Relaxed surfaces of Ti9Si12SSe2 (Imm2)

Miller indices refer to the conventional cell with roughly a = 10.6 Å, b = 3.5 Å, c = 38.7 Å. A slab's termination, or an adsorbate's site, needn't be the most stable one. Unless it was free, the lattice is the bulk crystal's, which may come from another functional.

A (001) slab (2 S, 4 Se, 24 Si and 18 Ti atoms), relaxed in r2SCAN with the first 24 atoms held:
48
Lattice="3.5188 0 0 0 10.5576 0 0 0 32.1299" pbc="T T F"
Ti 0 0 12.298
Ti 0 3.519 12.283
Ti 0 7.039 12.283
Si 1.759 1.761 12.939
Si 1.759 5.279 12.933
Si 1.759 8.797 12.939
Si 1.759 0 14.502
Si 1.759 3.521 14.5
Si 1.759 7.037 14.5
Ti 0 1.762 15.056
Ti 0 5.279 15.056
Ti 0 8.796 15.056
Ti 1.759 0 17.073
Ti 1.759 3.521 17.074
Ti 1.759 7.037 17.074
Si 0 1.76 17.628
Si 0 5.279 17.632
Si 0 8.797 17.628
Si 1.759 1.761 19.191
Si 1.759 5.279 19.197
Si 1.759 8.796 19.191
Ti 0 0 19.832
Ti 0 3.518 19.847
Ti 0 7.039 19.847
Se 0 3.491 7.237
Se 0 7.067 7.237
S 0 0 7.399
Ti 1.759 1.699 8.291
Ti 1.759 5.279 8.276
Ti 1.759 8.859 8.291
Si 1.759 0 10.314
Si 0 1.758 10.304
Si 1.759 3.514 10.269
Si 0 5.279 10.283
Si 1.759 7.043 10.269
Si 0 8.8 10.304
Si 1.759 0 21.805
Si 0 1.758 21.838
Si 1.759 3.514 21.847
Si 1.759 7.043 21.847
Si 0 8.8 21.838
Si 0 5.279 21.858
Ti 1.759 1.699 23.839
Ti 1.759 8.859 23.839
Ti 1.759 5.279 23.853
S 0 0 24.73
Se 0 3.492 24.891
Se 0 7.066 24.891

A (316) slab (10 S, 20 Se, 120 Si and 90 Ti atoms), relaxed in r2SCAN with the first 72 atoms held:
240
Lattice="14.9299 0 0 -0.0009 20.7361 0 0 0 25.4147" pbc="T T F"
Ti 1.245 2.285 10.75
Ti 6.219 2.285 10.748
Ti 11.197 2.284 10.749
Se 2.49 12.604 10.733
Se 12.438 12.606 10.728
S 7.464 12.657 10.75
Si 3.732 2.806 10.95
Si 8.708 2.802 10.948
Si 13.686 2.801 10.949
Ti 9.91 13.477 11.022
Ti 5.018 13.446 11.1
Ti -0.001 13.461 11.061
Ti 4.976 9.066 12.032
Ti 14.887 9.082 11.993
Ti 9.995 9.052 12.072
Si 3.73 19.724 12.143
Si 8.708 19.726 12.145
Si 13.686 19.723 12.145
S 12.441 9.872 12.343
Ti 1.243 20.243 12.344
Ti 6.218 20.243 12.343
Ti 11.198 20.242 12.345
Se 2.485 9.923 12.36
Se 7.467 9.921 12.364
Si 1.24 6.733 12.461
Si 3.732 6.74 12.468
Si 6.224 6.73 12.469
Si 8.713 6.733 12.47
Si 11.197 6.707 12.455
Si 13.681 6.736 12.462
Ti 2.488 17.207 12.507
Ti 7.464 17.222 12.512
Ti 12.44 17.207 12.506
Si 2.488 3.818 12.674
Si 7.463 3.813 12.671
Si 12.442 3.812 12.673
Si -0.001 17.814 12.741
Si 4.975 17.82 12.742
Si 9.953 17.819 12.743
Ti -0.001 4.425 12.908
Ti 4.977 4.424 12.909
Ti 9.953 4.41 12.903
Si 1.248 14.886 12.949
Si 8.704 14.912 12.95
Si 11.193 14.889 12.941
Se 9.95 11.711 13.049
Si 3.736 14.909 12.958
Si 6.22 14.914 12.955
Si 13.685 14.902 12.95
Ti 3.731 1.39 13.07
Ti 8.709 1.388 13.07
Ti 13.687 1.389 13.071
Se 0.002 11.709 13.055
S 4.976 11.761 13.072
Si 1.244 1.91 13.271
Si 6.22 1.906 13.269
Si 11.198 1.906 13.27
Ti 7.422 12.581 13.343
Ti 2.53 12.55 13.422
Ti 12.441 12.565 13.382
Ti 12.399 8.186 14.314
Ti 2.488 8.171 14.354
Ti 7.507 8.156 14.393
Si 1.242 18.828 14.464
Si 6.22 18.83 14.466
Si 11.198 18.827 14.466
Se 4.979 9.026 14.686
S 9.953 8.977 14.665
Se 14.927 9.027 14.682
Ti 3.73 19.347 14.664
Ti 8.71 19.346 14.667
Ti 13.685 19.347 14.666
Si 3.656 0.798 7.368
Si 8.63 0.798 7.367
Si 13.608 0.797 7.369
Se 7.46 11.651 7.537
Se 12.458 11.644 7.552
Ti 4.9 10.839 7.737
S 2.477 11.518 7.672
Ti 1.23 1.279 7.84
Ti 6.206 1.283 7.84
Ti 11.182 1.281 7.839
Si 1.26 8.47 7.795
Si 3.734 8.499 7.767
Si 6.233 8.516 7.801
Si 8.724 8.536 7.785
Si 11.229 8.532 7.808
Si 13.702 8.531 7.786
Ti 0.065 10.852 7.849
Ti 9.963 10.882 7.756
Si 2.556 5.683 7.87
Si 7.533 5.69 7.87
Si 12.505 5.686 7.859
Si 0.015 19.635 7.875
Si 4.995 19.635 7.874
Si 9.97 19.641 7.878
Ti 2.497 19.103 7.996
Ti 7.474 19.095 7.998
Ti 12.448 19.099 7.997
Si 1.243 16.744 8.206
Si 6.222 16.735 8.21
Si 11.193 16.722 8.199
Si 1.243 3.773 8.344
Si 6.219 3.78 8.342
Si 11.194 3.778 8.344
Ti 0.037 6.172 8.319
Ti 5.018 6.185 8.327
Ti 9.996 6.197 8.321
Se 0.008 13.547 8.284
Se 4.974 13.533 8.296
Si 3.744 16.729 8.255
Si 8.715 16.706 8.251
Si 13.69 16.731 8.251
S 9.941 13.499 8.436
Ti 3.727 3.158 8.458
Ti 8.7 3.157 8.456
Ti 13.678 3.158 8.457
Ti 2.492 14.297 8.837
Ti 12.388 14.283 8.818
Ti 7.51 14.226 8.886
Ti 2.455 9.949 9.758
Ti 12.488 9.949 9.831
Ti 7.47 9.971 9.768
Si 1.2 20.555 9.838
Si 6.177 20.558 9.837
Si 11.155 20.559 9.838
Ti 3.705 0.408 9.996
Ti 8.682 0.409 9.995
Ti 13.659 0.407 9.996
Si 1.243 7.619 10.112
Si 3.741 7.622 10.107
Si 6.225 7.638 10.115
Si 8.725 7.632 10.111
Si 11.207 7.63 10.116
Si 13.695 7.606 10.099
Se 4.989 10.848 10.161
Se 9.958 10.83 10.172
S 14.924 10.787 10.156
Ti 4.976 18.158 10.211
Ti 9.949 18.166 10.205
Ti 14.925 18.159 10.211
Si 0.038 4.637 10.296
Si 5.016 4.642 10.297
Si 9.987 4.64 10.291
Si 2.489 18.654 10.429
Si 7.465 18.66 10.431
Si 12.441 18.657 10.431
Ti 12.453 5.284 10.543
Ti 2.501 5.294 10.552
Ti 7.479 5.3 10.551
Si 1.251 15.827 10.573
Si 3.745 15.809 10.579
Si 6.232 15.825 10.574
Si 8.714 15.831 10.577
Si 11.196 15.833 10.571
Si 13.685 15.809 10.565
Si 1.251 5.816 14.839
Si 6.235 5.81 14.843
Si 8.717 5.79 14.838
Si 11.2 5.82 14.839
Si 13.688 5.81 14.837
Si 3.746 5.81 14.85
Ti 0.014 16.338 14.863
Ti 4.991 16.348 14.871
Ti 9.965 16.332 14.864
Si 0.002 2.978 14.986
Si 4.979 2.975 14.984
Si 9.956 2.972 14.983
Si 2.526 16.995 15.119
Si 7.503 16.993 15.124
Si 12.478 16.989 15.117
Ti 2.49 3.472 15.204
Ti 7.465 3.465 15.208
Ti 12.437 3.475 15.204
Se 7.468 10.801 15.242
S 2.503 10.846 15.259
Se 12.437 10.784 15.254
Si 1.263 14.02 15.311
Si 3.739 14.018 15.306
Si 6.229 14.012 15.307
Si 8.71 13.991 15.294
Si 11.21 14.003 15.309
Si 13.694 14 15.3
Ti 1.217 0.489 15.418
Ti 6.196 0.488 15.419
Ti 11.172 0.486 15.419
Si 3.691 1.075 15.576
Si 8.669 1.071 15.578
Si 13.643 1.077 15.577
Ti 4.942 11.683 15.584
Ti 9.961 11.66 15.647
Ti 0.048 11.682 15.656
Ti 9.911 7.406 16.53
Ti 5.031 7.349 16.595
Ti 14.928 7.334 16.577
S 7.478 8.133 16.98
Ti 1.237 18.475 16.957
Ti 6.216 18.477 16.958
Ti 11.19 18.472 16.958
Se 2.482 8.085 17.13
Se 12.447 8.101 17.118
Ti 7.506 15.435 17.092
Ti 12.483 15.447 17.089
Ti 2.533 15.458 17.095
Si 3.733 17.859 17.07
Si 8.707 17.851 17.074
Si 13.683 17.855 17.068
Si 1.256 4.898 17.16
Si 3.74 4.891 17.212
Si 6.237 4.913 17.169
Si 8.714 4.915 17.205
Si 11.206 4.912 17.16
Si 13.686 4.895 17.208
Ti 0.01 2.53 17.419
Ti 4.989 2.531 17.417
Ti 9.964 2.538 17.416
Si 2.508 1.996 17.539
Si 7.486 1.992 17.538
Si 12.459 1.997 17.539
Si 0.067 15.945 17.545
Si 10.02 15.94 17.545
Ti 2.43 10.781 17.566
Si 1.265 13.144 17.644
Si 3.752 13.119 17.608
Si 6.224 13.086 17.627
Si 8.729 13.111 17.608
Si 11.221 13.1 17.634
Si 13.721 13.149 17.626
Si 5.046 15.951 17.553
Ti 8.695 20.348 17.576
Ti 3.718 20.353 17.577
Ti 13.671 20.35 17.573
S 0.018 10.116 17.744
Ti 7.463 10.75 17.658
Ti 12.528 10.793 17.678
Se 4.966 9.988 17.862
Se 9.964 9.981 17.878
Si 1.168 0.099 18.046
Si 6.145 0.099 18.047
Si 11.121 0.098 18.046

A (310) slab (10 S, 20 Se, 120 Si and 90 Ti atoms), relaxed in r2SCAN with the first 72 atoms held:
240
Lattice="14.9299 0 0 -7.4649 19.3458 0 0 0 27.1504" pbc="T T F"
Ti 1.246 1.009 12.332
Ti 6.221 1.009 12.33
Ti 11.199 1.008 12.331
Si 3.734 1.567 12.331
Si 8.71 1.563 12.33
Si 13.688 1.563 12.332
Si 11.199 5.748 12.331
Si -1.247 5.778 12.327
Si 1.241 5.775 12.327
Si 3.734 5.784 12.331
Si 6.226 5.775 12.335
Si 8.715 5.778 12.335
Si -3.731 13.573 12.331
Si -1.239 13.557 12.335
Si 1.25 13.582 12.335
Si 3.734 13.585 12.331
Si 6.218 13.582 12.327
Si 8.706 13.557 12.327
Si -6.218 17.78 12.332
Si -1.244 17.78 12.33
Si 3.734 17.783 12.331
Ti -3.731 18.337 12.331
Ti 1.244 18.337 12.33
Ti 6.224 18.337 12.332
Ti -2.529 7.798 13.533
Ti 4.936 11.548 13.533
Si 2.49 3.132 13.575
Si 7.465 3.126 13.574
Si 12.444 3.126 13.576
Ti 0.001 3.782 13.574
Ti 4.979 3.782 13.576
Ti 9.955 3.767 13.575
Ti 2.49 7.798 13.575
Ti 7.509 7.798 13.617
Se -0.001 8.715 13.573
Se 4.98 8.715 13.577
S 9.955 8.662 13.575
Se -2.484 10.631 13.578
Se 7.464 10.631 13.572
S 2.49 10.686 13.575
Ti 0.044 11.548 13.617
Ti 9.955 11.548 13.575
Ti -2.486 15.563 13.576
Ti 2.49 15.579 13.575
Ti 7.466 15.563 13.575
Si -4.975 16.214 13.575
Si 0.001 16.22 13.574
Si 4.979 16.22 13.576
Ti 3.733 1.009 14.818
Ti 8.711 1.008 14.819
Ti 13.688 1.009 14.82
Si 1.246 1.567 14.819
Si 6.222 1.563 14.819
Si 11.2 1.563 14.82
Si 8.711 5.748 14.819
Si -1.247 5.775 14.815
Si 1.246 5.784 14.819
Si 3.738 5.775 14.824
Si 6.227 5.778 14.824
Si 11.195 5.778 14.815
Si -3.727 13.557 14.823
Si -1.238 13.582 14.824
Si 1.246 13.585 14.819
Si 3.73 13.582 14.815
Si 6.218 13.557 14.815
Si 8.711 13.573 14.819
Si -3.732 17.78 14.818
Si 1.246 17.783 14.819
Si 6.224 17.78 14.82
Ti -6.219 18.337 14.819
Ti -1.244 18.337 14.818
Ti 3.735 18.337 14.821
Si 6.408 5.262 7.391
Si 8.748 5.765 7.474
Si -4.273 13.906 7.613
Si 2.524 5.105 8.083
Si -0.031 14.277 8.084
Si 2.549 2.764 8.266
Si -0.106 16.592 8.294
Se 4.987 8.552 8.374
Se 2.527 10.705 8.436
Se -2.464 10.766 8.393
Si -5.078 16.203 8.44
Si 12.566 3.158 8.464
Si 7.546 3.291 8.454
Se 10.035 8.661 8.469
Si 4.874 16.169 8.47
S -0.003 8.656 8.616
S 7.455 10.775 8.59
Ti 0.11 3.753 8.73
Ti 4.907 3.794 8.728
Ti 10.041 3.824 8.688
Ti -2.491 15.506 8.698
Ti 2.368 15.593 8.741
Ti 7.406 15.574 8.725
Ti 7.53 7.757 8.753
Ti 9.872 11.533 8.804
Ti 2.438 7.906 8.863
Ti 0.02 11.409 8.884
Ti -2.427 8.012 9
Ti 5.06 11.353 8.991
Si 6.203 1.588 9.526
Si -3.719 17.781 9.525
Si 11.204 1.56 9.56
Si 6.204 17.795 9.577
Si 1.275 17.899 9.644
Si 1.205 1.46 9.655
Si -1.267 5.759 9.731
Si 3.774 13.576 9.747
Ti 8.695 1.136 9.825
Si 6.247 5.759 9.821
Si 11.232 5.816 9.803
Si 6.219 13.563 9.769
Ti 3.745 1.004 9.879
Ti 13.671 1.028 9.884
Si 1.132 5.836 9.907
Si 8.764 5.77 9.876
Si 3.812 5.852 9.938
Si -3.739 13.541 9.888
Si -1.318 13.482 9.931
Si 1.363 13.485 9.893
Si 8.673 13.585 9.852
Ti -6.226 18.242 9.859
Ti 3.737 18.32 9.882
Ti -1.266 18.361 9.875
Ti 2.493 3.766 10.999
Ti -0.006 15.574 10.981
Si 0.041 3.061 11.086
Si 5.011 3.058 11.084
Si 10.001 3.076 11.082
Ti 12.465 3.747 11.093
Ti 7.477 3.765 11.107
Ti -0.03 7.818 11.12
Ti 5.003 7.832 11.074
Se 7.482 8.712 11.103
Se 9.952 10.601 11.129
Ti -2.506 11.501 11.088
Ti 7.436 11.541 11.114
Ti -4.983 15.584 11.102
Ti 4.964 15.601 11.096
Si -2.52 16.288 11.062
Si 2.446 16.291 11.084
Si 7.424 16.27 11.096
Ti 9.984 7.82 11.16
S -2.492 8.72 11.18
Se 2.509 8.766 11.152
Se 0.014 10.593 11.175
S 4.98 10.635 11.168
Ti 2.537 11.523 11.182
Si -0.002 3.125 16.047
Si 9.955 3.143 16.049
Ti 9.925 7.805 16.003
Se -2.489 8.725 16.019
S 7.481 8.702 15.97
S 0.021 10.644 15.971
Ti 2.482 11.547 16.045
Si 7.471 16.222 16.041
Si 4.982 3.142 16.058
Ti 7.469 3.743 16.076
Ti 2.488 3.76 16.066
Ti 12.441 3.762 16.083
Ti 0.006 7.812 16.083
Ti 5.009 7.789 16.097
Se 2.503 8.722 16.08
Se 4.977 10.635 16.078
Se 9.953 10.617 16.069
Ti -2.461 11.547 16.09
Ti 7.467 11.531 16.093
Ti -4.968 15.583 16.082
Ti 0.002 15.593 16.079
Ti 4.982 15.592 16.073
Si -2.492 16.208 16.068
Si 2.487 16.207 16.061
Ti 1.172 0.976 17.302
Ti 6.169 0.989 17.323
Ti 11.149 0.981 17.316
Si 8.652 1.607 17.284
Si 13.609 1.64 17.289
Si 3.65 1.651 17.295
Si 1.258 5.748 17.274
Si 3.765 5.718 17.33
Si -1.244 5.773 17.291
Si -3.714 13.599 17.327
Si 3.719 13.608 17.329
Si 6.226 13.614 17.271
Si 8.717 13.583 17.287
Si -6.139 17.704 17.293
Si -1.192 17.727 17.295
Si 3.803 17.707 17.298
Ti 1.282 18.346 17.329
Ti -3.689 18.379 17.304
Ti 6.285 18.383 17.304
Si 6.255 5.72 17.378
Si 8.718 5.77 17.445
Si 11.182 5.771 17.366
Si -1.231 13.592 17.413
Si 1.225 13.596 17.381
Ti 7.421 7.981 18.158
Ti -0.045 11.356 18.161
Ti 2.567 7.708 18.435
Ti -2.435 7.833 18.358
Ti 4.988 11.643 18.434
Ti 9.991 11.592 18.439
Ti 9.979 3.645 18.479
Ti -0.003 3.695 18.496
Ti 4.973 3.661 18.533
S -2.405 10.754 18.549
Ti -2.536 15.634 18.542
Ti 2.486 15.667 18.531
Ti 7.446 15.701 18.487
S 5.046 8.462 18.583
Se 9.958 8.603 18.717
Se 0.027 8.656 18.688
Se 7.458 10.676 18.704
Se 2.464 10.788 18.725
Si 7.502 3.154 18.8
Si -0.036 16.182 18.814
Si 12.473 3.22 18.866
Si 2.503 3.336 18.922
Si -5.027 16.023 18.932
Si 4.947 16.055 18.901
Ti 3.713 0.924 19.646
Ti 8.697 0.927 19.677
Ti 13.679 0.917 19.659
Si -1.308 5.668 19.676
Si 1.26 5.681 19.671
Si 6.221 13.693 19.664
Si 8.704 13.716 19.681
Ti -6.227 18.421 19.65
Ti -1.25 18.408 19.682
Ti 3.735 18.422 19.657
Si 3.705 5.553 19.762
Si -3.768 13.676 19.758
Si 3.747 13.783 19.756
Si 1.173 1.614 19.917
Si 6.131 1.582 19.93
Si 11.118 1.617 19.937
Si -3.684 17.733 19.922
Si 6.277 17.747 19.924
Si 1.321 17.755 19.937

A (314) slab (10 S, 20 Se, 120 Si and 90 Ti atoms), relaxed in r2SCAN with the first 84 atoms held:
240
Lattice="14.9299 0 0 -2.4889 19.9757 0 0 0 27.0305" pbc="T T F"
Ti 1.243 0.668 11.723
Ti 6.221 0.666 11.724
Ti 11.198 0.667 11.725
Ti 2.488 15.707 11.739
Ti 7.464 15.693 11.735
Ti 12.442 15.693 11.736
Si 3.732 1.204 11.861
Si 8.71 1.203 11.863
Si 13.686 1.208 11.863
Si -0.001 16.328 11.898
Si 4.977 16.328 11.9
Si 9.953 16.323 11.897
Ti 0 7.552 12.21
Ti 9.911 7.563 12.17
Ti 5.019 7.542 12.251
Se 2.491 8.44 12.441
S 7.465 8.388 12.426
Se 12.439 8.441 12.437
Si 6.217 13.441 12.436
Si 11.201 13.439 12.444
Si 1.244 13.467 12.447
Si 3.728 13.465 12.442
Si 8.709 13.455 12.444
Si -1.24 13.463 12.451
Si 1.248 5.282 12.916
Si 3.737 5.285 12.917
Si 6.221 5.257 12.905
Si 8.705 5.287 12.908
Si 11.193 5.284 12.907
Si 13.686 5.292 12.914
S 0 10.349 12.93
Se 4.974 10.296 12.913
Se 9.956 10.295 12.919
Ti 2.446 11.195 13.104
Ti 7.465 11.184 13.145
Ti 12.484 11.174 13.186
Si 2.487 2.408 13.455
Si 7.466 2.407 13.458
Si 12.442 2.413 13.458
Si 1.244 17.532 13.493
Si 6.222 17.529 13.494
Si 11.196 17.53 13.492
Ti 0.001 3.043 13.621
Ti 4.977 3.028 13.616
Ti 9.953 3.043 13.619
Ti -1.246 18.069 13.63
Ti 3.734 18.068 13.633
Ti 8.709 18.069 13.631
Ti 3.733 0.046 14.134
Ti 8.71 0.047 14.135
Ti 13.685 0.048 14.133
Ti 0 15.088 14.149
Ti 4.976 15.073 14.145
Ti 9.954 15.073 14.146
Si 1.244 0.584 14.271
Si 6.222 0.583 14.273
Si 11.198 0.588 14.273
Si 2.489 15.708 14.31
Si 7.465 15.703 14.307
Si 12.441 15.708 14.308
Ti 7.423 6.943 14.58
Ti 12.442 6.932 14.62
Ti 2.531 6.922 14.661
S 4.977 7.769 14.836
Se 9.951 7.821 14.847
Si 3.729 12.821 14.846
Se 0.003 7.82 14.851
Si -1.244 12.847 14.857
Si 1.24 12.845 14.852
Si 6.221 12.835 14.854
Si 8.713 12.819 14.854
Si 11.202 12.843 14.861
Si 3.733 4.637 15.315
Si 1.249 4.665 15.326
Si 6.217 4.667 15.318
Si 8.705 4.664 15.317
Si 11.198 4.672 15.324
Si 13.69 4.662 15.325
Se 2.486 9.676 15.323
Se 7.468 9.675 15.329
S 12.442 9.729 15.34
Ti -0.042 10.575 15.514
Ti 4.977 10.564 15.555
Ti 9.996 10.554 15.596
Se 2.485 9.602 7.454
Se 7.495 9.601 7.487
S 12.417 9.514 7.622
Ti -0.084 8.832 7.749
Ti 4.995 8.844 7.755
Ti 10.018 8.827 7.844
Si 8.49 14.754 7.832
Si 11.417 14.774 7.833
Si 3.747 6.535 8.045
Si 13.687 6.509 8.03
Se 0.008 11.686 7.975
Se 9.957 11.712 7.953
Si 1.254 6.525 8.065
Si 6.255 6.53 8.067
Si 8.727 6.525 8.051
Si 11.214 6.48 8.06
S 4.962 11.637 8.134
Si 2.555 3.706 8.47
Si 7.53 3.702 8.46
Si 12.51 3.705 8.468
Ti 7.432 12.339 8.514
Ti 12.428 12.351 8.523
Si 1.149 18.781 8.537
Si 6.138 18.761 8.506
Si 11.113 18.786 8.505
Ti 2.552 12.116 8.664
Ti 9.991 4.249 8.856
Ti 0.041 4.265 8.859
Ti 5.02 4.27 8.855
Ti -1.285 19.305 8.934
Ti 3.708 19.306 8.94
Ti 8.683 19.318 8.938
Si 7.47 16.935 9.15
Si 1.238 1.866 9.156
Si 6.218 1.866 9.159
Si 11.193 1.865 9.155
Si 12.451 16.936 9.151
Ti 3.724 1.269 9.34
Ti 8.703 1.254 9.342
Ti 13.675 1.26 9.345
Ti 9.945 16.31 9.334
Si 2.492 16.964 9.255
Ti 0.004 16.419 9.422
Ti 4.984 16.428 9.417
Ti 2.495 8.176 9.858
Ti 7.514 8.163 9.922
Ti 12.408 8.163 9.85
Si 1.251 14.093 9.944
Si 3.728 14.117 9.913
Si -1.211 14.094 9.968
Si 6.189 14.107 9.991
S 9.949 9.043 10.132
Se 0.01 9.099 10.144
Si 8.693 14.039 10.072
Si 11.192 14.055 10.084
Se 4.986 9.079 10.152
Si 1.249 5.909 10.467
Si 3.748 5.899 10.463
Si 6.231 5.899 10.47
Si 8.72 5.875 10.457
Si 11.196 5.894 10.467
Si 13.694 5.893 10.459
Se 7.469 10.879 10.547
S 2.479 10.899 10.603
Se 12.452 10.894 10.557
Ti 9.954 11.787 10.721
Ti 0.029 11.783 10.815
Ti 4.947 11.801 10.755
Si 9.99 2.949 10.996
Si 0.038 2.955 10.995
Si 5.01 2.952 10.992
Si -1.316 18.089 11.084
Si 3.668 18.102 11.1
Si 8.64 18.067 11.067
Ti 2.501 3.638 11.174
Ti 7.477 3.621 11.168
Ti 12.455 3.631 11.175
Ti 1.2 18.698 11.188
Ti 6.177 18.695 11.191
Ti 11.146 18.68 11.165
Si -0.002 1.852 15.845
Si 4.978 1.859 15.844
Si 9.954 1.857 15.85
Si -1.257 16.94 15.894
Si 3.717 16.947 15.898
Si 8.698 16.925 15.908
Ti 2.482 2.371 15.996
Ti 7.46 2.378 15.996
Ti 12.438 2.376 16
Ti 1.239 17.491 16.075
Ti 6.219 17.471 16.08
Ti 11.191 17.464 16.096
Ti 2.484 14.48 16.559
Ti 7.46 14.485 16.556
Ti 12.435 14.512 16.56
Ti -1.277 19.425 16.573
Ti 3.697 19.428 16.574
Ti 8.675 19.411 16.573
Si 8.661 0.046 16.666
Si 13.635 0.041 16.662
Si 3.682 0.055 16.661
Si 0.02 15.183 16.749
Si 4.992 15.192 16.738
Si 9.967 15.158 16.767
Ti 0.06 6.374 16.933
Ti 4.951 6.402 16.85
Ti 9.957 6.356 16.915
S 2.519 7.178 17.248
Si 3.714 12.214 17.246
Si 6.208 12.229 17.239
Si -1.249 12.225 17.347
Si 8.716 12.24 17.266
Si 11.217 12.228 17.342
Se 7.493 7.171 17.381
Se 12.446 7.152 17.392
Si 1.231 12.193 17.351
Ti 12.391 9.88 17.611
Si 6.228 4.034 17.747
Si 1.26 4.036 17.759
Si 3.736 4.036 17.792
Si 8.708 4.018 17.8
Si 11.206 4.023 17.751
Si 13.693 4.023 17.799
Se 5.031 9.002 17.845
S 10.037 9.209 17.807
Ti 2.554 9.875 17.773
Ti 7.528 10.008 17.845
Se 0 9.109 17.967
Ti 0 1.713 18.315
Ti 4.985 1.716 18.313
Ti 9.96 1.701 18.32
Ti 8.669 16.833 18.437
Ti -1.303 16.88 18.41
Ti 3.708 16.889 18.412
Si 2.494 1.207 18.504
Si 7.483 1.193 18.511
Si 12.451 1.173 18.51
Si 6.184 16.211 18.613
Si 11.16 16.247 18.617
Si 1.164 16.35 18.588
Ti 4.918 13.877 18.822
Ti 6.195 18.77 18.804
Ti 11.167 18.789 18.813
Ti 1.222 18.85 18.828
Ti 9.952 13.845 18.904
Ti 0.035 13.935 18.884
Si 7.483 14.263 19.247
Si 8.621 19.319 19.225
Si -1.34 19.357 19.225
Si 3.653 19.354 19.232
Si 12.501 14.446 19.28
Si 2.549 14.66 19.279
Si 3.837 11.344 19.542
Si 8.707 11.63 19.607
Si 6.227 11.856 19.641
Si 1.817 12.452 19.935
